Relaxed structures: Fm-3m ErAs(100) on P42/mnm V8N(100)

5 cells of ErAs(100) on 3 of V8N(100), with [031] along [010]; the film is strained by −2.3% and −4.4% in the plane and +1.0% along its normal. The learned potential PET-MAD placed the film on the substrate, for up to three pairs of terminations. DFT then relaxed up to 6 Å on each side of the interface, with the rest of the substrate held and the rest of the film rigid, and the same atoms of each slab alone.

The interface (25 As, 25 Er, 9 N and 72 V atoms), relaxed in r2SCAN+rVV10:
131
Lattice="0 8.6726 0 -8.8615 0 0 0 0 40.32" pbc="T T F"
V -5.913 7.174 7.446
V -2.96 7.174 7.446
V -0.006 7.174 7.446
V -5.91 3.298 7.931
V -2.956 3.298 7.931
V -0.002 3.298 7.931
V -7.386 5.369 7.858
V -4.432 5.369 7.858
V -1.478 5.369 7.858
V -7.387 1.157 8.086
V -4.433 1.157 8.086
V -1.48 1.157 8.086
N -5.912 8.618 8.681
N -2.958 8.618 8.681
N -0.004 8.618 8.681
V -7.388 7.683 9.767
V -4.434 7.683 9.767
V -1.481 7.683 9.767
V -5.908 5.475 9.865
V -2.954 5.475 9.865
V 0 5.475 9.865
V -7.386 3.352 9.954
V -4.432 3.352 9.954
V -1.478 3.352 9.954
V -5.909 1.304 10.155
V -2.955 1.304 10.155
V -0.001 1.304 10.155
V -7.385 5.709 11.812
V -4.431 5.709 11.812
V -1.477 5.709 11.812
V -8.86 7.684 12.034
V -5.906 7.684 12.034
V -2.952 7.684 12.034
V -7.385 1.101 12.151
V -4.431 1.101 12.151
V -1.477 1.101 12.151
V -5.908 3.359 12.169
V -2.954 3.359 12.169
V 0 3.359 12.169
N -7.385 4.336 13.146
N -4.431 4.336 13.146
N -1.477 4.336 13.146
V -5.908 5.313 14.117
V -2.952 5.303 14.128
V 0 5.308 14.136
V -7.393 7.58 14.137
V -4.434 7.584 14.108
V -1.463 7.583 14.14
V -8.853 1.008 14.242
V -5.91 1.007 14.248
V -2.947 1.008 14.238
V -7.387 2.99 14.515
V -4.435 2.994 14.528
V -1.47 2.988 14.51
V -2.936 7.307 16.048
V -5.935 7.313 16.064
V -0.003 7.328 16.136
V -7.422 5.328 16.395
V -4.47 5.309 16.388
V -1.489 5.315 16.425
V -7.38 1.014 16.518
V -4.425 1.012 16.459
V -1.443 1.01 16.491
V -5.901 3.249 16.512
V -0.013 3.248 16.485
V -3 3.254 16.501
N -5.913 0.024 17.441
N -2.926 0.008 17.405
N -8.857 0.002 17.53
V -4.411 7.607 18.096
V -7.338 7.642 18.361
V -1.514 7.693 18.387
V -1.55 3.261 18.459
V -7.376 3.4 18.499
V -6.001 5.457 18.505
V -0.281 5.405 18.578
V -3.113 5.451 18.633
V -2.953 1.359 18.747
V -4.494 3.344 18.75
V -8.657 1.378 18.845
V -5.789 1.231 18.905
As -0.1 3.364 20.549
As -7.288 0.011 20.707
As -1.777 6.659 20.668
As -5.215 5.002 20.843
As -3.906 1.672 20.964
Er -4.519 7.65 20.986
Er -7.889 5.976 21.131
Er -1.198 0.705 21.215
Er -2.647 4.122 21.305
Er -6.465 2.594 21.375
As -8.08 5.939 23.94
As -4.547 7.671 23.864
As -1.012 0.742 23.982
Er -3.679 1.591 24.011
As -2.763 4.205 24.027
Er -5.416 5.087 23.988
Er -1.876 6.808 23.985
Er -7.216 8.538 23.987
As -6.332 2.472 24.062
Er -0.119 3.344 24.071
Er -1.002 0.737 26.859
As -3.661 1.604 26.859
Er -6.319 2.471 26.859
As -0.116 3.338 26.859
Er -2.775 4.206 26.859
As -5.433 5.073 26.859
Er -8.092 5.94 26.859
As -1.889 6.807 26.859
Er -4.547 7.675 26.859
As -7.206 8.542 26.859
As -1.002 0.737 29.768
Er -3.66 1.604 29.801
As -6.319 2.472 29.768
Er -0.115 3.339 29.801
As -2.775 4.207 29.768
Er -5.432 5.073 29.801
As -8.091 5.941 29.768
Er -1.888 6.808 29.801
As -4.547 7.676 29.768
Er -7.205 8.542 29.801
Er -1.003 0.739 32.622
Er -6.319 2.474 32.622
Er -2.775 4.208 32.622
Er -8.092 5.943 32.622
Er -4.547 7.677 32.622
As -3.66 1.606 32.798
As -0.115 3.341 32.798
As -5.432 5.075 32.798
As -1.887 6.81 32.798
As -7.204 8.544 32.798

The strained slab of Fm-3m ErAs(100) alone (25 As and 25 Er atoms), relaxed in r2SCAN+rVV10:
50
Lattice="0 8.6726 0 -8.8615 0 0 0 0 25.6" pbc="T T F"
As -3.664 1.602 6.946
As -0.12 3.336 6.946
As -5.436 5.071 6.946
As -1.892 6.805 6.946
As -7.209 8.54 6.946
Er -1.006 0.735 7.125
Er -6.323 2.469 7.125
Er -2.778 4.204 7.125
Er -8.095 5.938 7.125
Er -4.55 7.673 7.125
As -1.006 0.735 9.932
Er -3.664 1.602 9.899
As -6.322 2.469 9.932
Er -0.12 3.336 9.899
As -2.778 4.204 9.932
Er -5.436 5.071 9.899
As -8.095 5.938 9.932
Er -1.892 6.805 9.899
As -4.55 7.673 9.932
Er -7.209 8.54 9.899
Er -1.006 0.735 12.802
As -3.664 1.602 12.802
Er -6.323 2.469 12.802
As -0.12 3.336 12.802
Er -2.778 4.204 12.802
As -5.436 5.071 12.802
Er -8.095 5.938 12.802
As -1.892 6.805 12.802
Er -4.55 7.673 12.802
As -7.209 8.54 12.802
As -1.005 0.735 15.712
Er -3.663 1.602 15.745
As -6.322 2.47 15.712
Er -0.119 3.337 15.745
As -2.778 4.205 15.712
Er -5.435 5.071 15.745
As -8.095 5.939 15.712
Er -1.891 6.806 15.745
As -4.55 7.673 15.712
Er -7.208 8.54 15.745
Er -1.006 0.737 18.565
Er -6.323 2.471 18.565
Er -2.778 4.206 18.565
Er -8.095 5.941 18.565
Er -4.55 7.675 18.565
As -3.663 1.604 18.741
As -0.118 3.339 18.741
As -5.435 5.073 18.741
As -1.891 6.808 18.741
As -7.208 8.542 18.741

The interface (25 As, 25 Er, 9 N and 72 V atoms), relaxed in r2SCAN+rVV10:
131
Lattice="0 8.6726 0 -8.8615 0 0 0 0 40.32" pbc="T T F"
V -7.387 1.058 7.088
V -4.433 1.058 7.088
V -1.479 1.058 7.088
V -5.911 3.21 7.13
V -2.957 3.21 7.13
V -0.003 3.21 7.13
N -7.389 4.445 7.655
N -4.435 4.445 7.655
N -1.481 4.445 7.655
V -5.91 5.258 8.763
V -2.956 5.258 8.763
V -0.002 5.258 8.763
V -7.39 7.572 8.76
V -4.436 7.572 8.76
V -1.482 7.572 8.76
V -5.909 1.021 8.973
V -2.955 1.021 8.973
V -0.002 1.021 8.973
V -7.385 3.058 9.153
V -4.431 3.058 9.153
V -1.477 3.058 9.153
V -5.908 7.333 10.72
V -2.954 7.333 10.72
V 0 7.333 10.72
V -7.384 5.358 10.986
V -4.43 5.358 10.986
V -1.476 5.358 10.986
V -7.385 0.991 11.149
V -4.431 0.991 11.149
V -1.477 0.991 11.149
V -5.908 3.259 11.128
V -2.954 3.259 11.128
V 0 3.259 11.128
N -5.908 0 12.102
N -2.954 0 12.102
N 0 0 12.102
V -5.908 5.437 13.097
V -2.954 5.437 13.097
V 0 5.437 13.097
V -7.385 7.695 13.079
V -4.431 7.695 13.079
V -1.477 7.695 13.079
V -7.385 3.341 13.202
V -4.431 3.341 13.202
V -1.477 3.341 13.202
V -5.908 1.362 13.463
V -2.954 1.362 13.463
V 0 1.362 13.463
V -7.381 5.68 15.049
V -4.432 5.674 15.025
V -1.473 5.681 15.043
V -8.83 7.736 15.313
V -5.907 7.74 15.323
V -2.946 7.718 15.323
V -1.489 1.147 15.515
V -7.374 1.167 15.457
V -4.402 1.154 15.481
V -8.847 3.303 15.534
V -5.929 3.323 15.48
V -2.958 3.321 15.475
N -4.417 4.298 16.402
N -1.444 4.302 16.415
N -7.363 4.302 16.473
V -2.923 5.394 17.204
V -5.866 5.451 17.201
V -8.832 5.429 17.258
V -4.343 7.621 17.335
V -1.464 7.608 17.323
V -7.348 7.678 17.346
V -5.84 1.112 17.524
V -0.038 1.16 17.6
V -2.917 1.024 17.852
V -4.52 3.09 17.903
V -1.556 3.16 17.953
V -7.422 3.2 18.076
V -5.766 7.473 19.147
V -4.12 5.067 19.214
V -0.191 7.694 19.16
V -0.854 5.31 19.319
V -2.967 7.089 19.332
V -6.964 5.403 19.391
As -7.163 0.921 19.692
As -3.205 2.778 20.107
Er -0.632 1.909 20.955
Er -5.933 3.318 21.221
Er -4.197 0.332 21.315
As -5.05 6.21 21.265
As -8.473 4.517 21.404
As -1.571 7.914 21.376
Er -7.686 7.244 21.638
Er -2.371 5.188 21.702
As -0.58 1.898 24.071
As -4.138 0.176 24.203
As -5.853 3.616 24.157
Er -8.522 4.48 24.285
Er -5.01 6.232 24.302
Er -1.485 7.987 24.285
Er -6.781 1.055 24.406
Er -3.224 2.739 24.44
As -2.353 5.349 24.398
As -7.661 7.124 24.367
Er -4.116 0.164 27.181
As -6.775 1.032 27.181
Er -0.572 1.899 27.181
As -3.23 2.766 27.181
Er -5.889 3.633 27.181
As -8.547 4.501 27.181
Er -2.344 5.368 27.181
As -5.002 6.235 27.181
Er -7.661 7.102 27.181
As -1.458 7.97 27.181
As -4.116 0.165 30.091
Er -6.774 1.032 30.124
As -0.571 1.9 30.091
Er -3.229 2.767 30.124
As -5.888 3.634 30.091
Er -8.546 4.501 30.124
As -2.344 5.369 30.091
Er -5.001 6.236 30.124
As -7.661 7.103 30.091
Er -1.457 7.97 30.124
Er -4.116 0.167 32.944
Er -0.572 1.901 32.944
Er -5.889 3.636 32.944
Er -2.344 5.37 32.944
Er -7.661 7.105 32.944
As -6.774 1.034 33.12
As -3.229 2.768 33.12
As -8.546 4.503 33.12
As -5.001 6.237 33.12
As -1.457 7.972 33.12

The interface (25 As, 25 Er, 9 N and 72 V atoms), relaxed in r2SCAN+rVV10:
131
Lattice="0 8.6726 0 -8.8615 0 0 0 0 40.32" pbc="T T F"
V -5.915 1.236 6.995
V -2.961 1.236 6.995
V -0.007 1.236 6.995
V -7.381 3.187 7.086
V -4.427 3.187 7.086
V -1.473 3.187 7.086
V -5.911 7.429 8.438
V -2.958 7.429 8.438
V -0.004 7.429 8.438
V -7.384 5.439 8.812
V -4.43 5.439 8.812
V -1.476 5.439 8.812
V -7.387 1.098 8.989
V -4.433 1.098 8.989
V -1.48 1.098 8.989
V -5.907 3.263 8.991
V -2.954 3.263 8.991
V 0 3.263 8.991
N -5.911 8.632 9.899
N -2.957 8.632 9.899
N -0.003 8.632 9.899
V -8.86 5.497 10.868
V -5.906 5.497 10.868
V -2.952 5.497 10.868
V -7.388 7.683 10.869
V -4.434 7.683 10.869
V -1.481 7.683 10.869
V -7.384 3.375 11.041
V -4.431 3.375 11.041
V -1.477 3.375 11.041
V -5.909 1.338 11.266
V -2.956 1.338 11.266
V -0.002 1.338 11.266
V -7.385 5.698 12.865
V -4.431 5.698 12.865
V -1.477 5.698 12.865
V -5.908 7.677 13.126
V -2.954 7.677 13.126
V 0 7.677 13.126
V -7.385 1.101 13.231
V -4.431 1.101 13.231
V -1.477 1.101 13.231
V -5.908 3.359 13.249
V -2.954 3.359 13.249
V 0 3.359 13.249
N -7.389 4.331 14.226
N -4.429 4.338 14.219
N -1.47 4.327 14.225
V -2.944 5.34 15.14
V -5.914 5.331 15.157
V -0.005 5.34 15.161
V -7.364 7.599 15.212
V -4.423 7.611 15.194
V -1.43 7.612 15.194
V -5.914 1.032 15.319
V -2.931 1.014 15.291
V -8.841 1.032 15.38
V -7.393 2.999 15.613
V -4.412 2.99 15.581
V -1.499 2.985 15.607
V -2.867 7.319 17.092
V -8.814 7.375 17.224
V -5.865 7.37 17.18
V -7.327 5.326 17.302
V -4.367 5.303 17.323
V -1.428 5.349 17.35
V -4.388 0.904 17.473
V -1.399 0.902 17.606
V -5.884 3.192 17.594
V -3 3.217 17.681
V -0.089 3.231 17.655
V -7.386 0.986 17.778
N -2.941 0.056 18.509
N -5.805 0.13 18.632
N -8.794 0.021 18.826
V -5.521 5.071 19.242
V -8.651 5.252 19.19
V -7.202 7.487 19.24
V -4.362 7.551 19.189
V -1.54 7.649 19.345
V -2.827 5.415 19.365
As -7.538 3.029 19.862
Er -5.012 1.722 20.461
Er -8.572 0.311 21.393
As -2.395 0.873 21.376
Er -1.482 3.468 21.446
As -4.161 4.31 21.391
As -0.708 6.2 21.37
As -5.955 7.905 21.479
Er -6.853 5.251 21.719
Er -3.352 6.981 21.873
As -8.581 0.089 24.315
As -5.062 1.802 24.33
As -1.458 3.532 24.298
Er -2.395 0.946 24.388
Er -4.152 4.356 24.425
Er -0.609 6.148 24.427
As -6.819 5.256 24.46
As -3.281 6.999 24.548
Er -5.948 7.896 24.465
Er -7.67 2.649 24.575
Er -8.579 0.064 27.311
As -2.376 0.931 27.311
Er -5.034 1.798 27.311
As -7.693 2.666 27.311
Er -1.49 3.533 27.311
As -4.148 4.4 27.311
Er -6.807 5.267 27.311
As -0.604 6.135 27.311
Er -3.262 7.002 27.311
As -5.92 7.869 27.311
As -8.579 0.065 30.22
As -5.034 1.799 30.22
As -1.49 3.534 30.22
As -6.806 5.268 30.22
As -3.262 7.003 30.22
Er -2.375 0.931 30.253
Er -7.692 2.666 30.253
Er -4.147 4.401 30.253
Er -0.603 6.135 30.253
Er -5.92 7.87 30.253
Er -8.579 0.066 33.074
Er -5.034 1.801 33.074
Er -1.49 3.535 33.074
Er -6.807 5.27 33.074
Er -3.262 7.004 33.074
As -2.375 0.933 33.25
As -7.692 2.668 33.25
As -4.147 4.402 33.25
As -0.603 6.137 33.25
As -5.919 7.871 33.25
